Relaxed surfaces of ZrAl4C4 (P-3m1)

Miller indices refer to the conventional cell with roughly a = 3.4 Å, c = 22.1 Å. A slab's termination, or an adsorbate's site, needn't be the most stable one. Unless it was free, the lattice is the bulk crystal's, which may come from another functional.

A (0001) slab with NH3 added as an adsorbate (Al24C24H3NZr6), relaxed in r2SCAN with the first 42 atoms held:
58
Lattice="0 5.7856 0 -5.0104 2.8928 0 0 0 35.1618" pbc="T T F"
Al -1.67 0.964 6.339
Al -3.34 3.857 6.339
Al 0 3.857 6.339
C 0 0 6.539
C -1.67 2.893 6.539
C -3.34 5.786 6.539
Al 0 0 8.501
Al -1.67 2.893 8.501
Al -3.34 5.786 8.501
C -1.67 0.964 9.402
C -3.34 3.857 9.402
C 0 3.857 9.402
Zr -3.34 1.929 10.799
Zr 0 1.929 10.799
Zr -1.67 4.821 10.799
C 0 0 12.159
C -1.67 2.893 12.159
C -3.34 5.786 12.159
Zr -1.67 0.964 13.518
Zr -3.34 3.857 13.518
Zr 0 3.857 13.518
C -3.34 1.929 14.915
C 0 1.929 14.915
C -1.67 4.821 14.915
Al 0 0 15.815
Al -1.67 2.893 15.815
Al -3.34 5.786 15.815
C 0 0 17.751
C -1.67 2.893 17.751
C -3.34 5.786 17.751
Al -3.34 1.929 18.067
Al 0 1.929 18.067
Al -1.67 4.821 18.067
Al 0 0 19.899
Al -1.67 2.893 19.899
Al -3.34 5.786 19.899
C -3.34 1.929 20.245
C 0 1.929 20.245
C -1.67 4.821 20.245
Al -3.34 1.929 22.161
Al 0 1.929 22.161
Al -1.67 4.821 22.161
C 0 0 23.152
C -1.67 2.893 23.16
C -3.34 5.786 23.16
Al -1.653 0.955 24.153
Al -3.357 3.847 24.153
Al 0 3.876 24.153
C -1.67 0.964 26.091
C -3.341 3.857 26.091
C 0 3.857 26.091
Al -1.67 2.893 26.253
Al -3.34 5.786 26.254
Al 0 0 26.464
N 0 0 28.543
H -0.021 0.955 28.883
H -4.173 2.433 28.883
H -0.817 5.29 28.883

A (0001) slab with NH3 added as an adsorbate (Al24C24H3NZr6), relaxed in r2SCAN with the first 42 atoms held:
58
Lattice="0 5.7856 0 -5.0104 2.8928 0 0 0 35.1618" pbc="T T F"
Al 0 0 6.349
Al -1.67 2.893 6.349
Al -3.34 5.786 6.349
C -1.67 0.964 6.568
C -3.34 3.857 6.568
C 0 3.857 6.568
Al -1.67 0.964 8.509
Al -3.34 3.857 8.509
Al 0 3.857 8.509
C 0 0 9.507
C -1.67 2.893 9.507
C -3.34 5.786 9.507
Al -3.34 1.929 10.501
Al 0 1.929 10.501
Al -1.67 4.821 10.501
C -3.34 1.929 12.417
C 0 1.929 12.417
C -1.67 4.821 12.417
Al 0 0 12.763
Al -1.67 2.893 12.763
Al -3.34 5.786 12.763
Al -3.34 1.929 14.594
Al 0 1.929 14.594
Al -1.67 4.821 14.594
C 0 0 14.911
C -1.67 2.893 14.911
C -3.34 5.786 14.911
Al 0 0 16.846
Al -1.67 2.893 16.846
Al -3.34 5.786 16.846
C -3.34 1.929 17.746
C 0 1.929 17.746
C -1.67 4.821 17.746
Zr -1.67 0.964 19.144
Zr -3.34 3.857 19.144
Zr 0 3.857 19.144
C 0 0 20.503
C -1.67 2.893 20.503
C -3.34 5.786 20.503
Zr -3.34 1.929 21.862
Zr 0 1.929 21.862
Zr -1.67 4.821 21.862
C -1.67 0.964 23.271
C -3.34 3.857 23.252
C 0 3.857 23.272
Al -4.993 2.903 24.164
Al -1.688 2.903 24.164
Al -3.34 5.765 24.164
C -5.008 2.894 26.123
C -1.673 2.894 26.123
C -3.34 5.782 26.123
Al -1.67 0.964 26.261
Al 0 3.857 26.259
Al -3.34 3.857 26.494
N -3.34 3.857 28.576
H -3.391 2.904 28.917
H -2.489 4.29 28.917
H -4.141 4.377 28.917
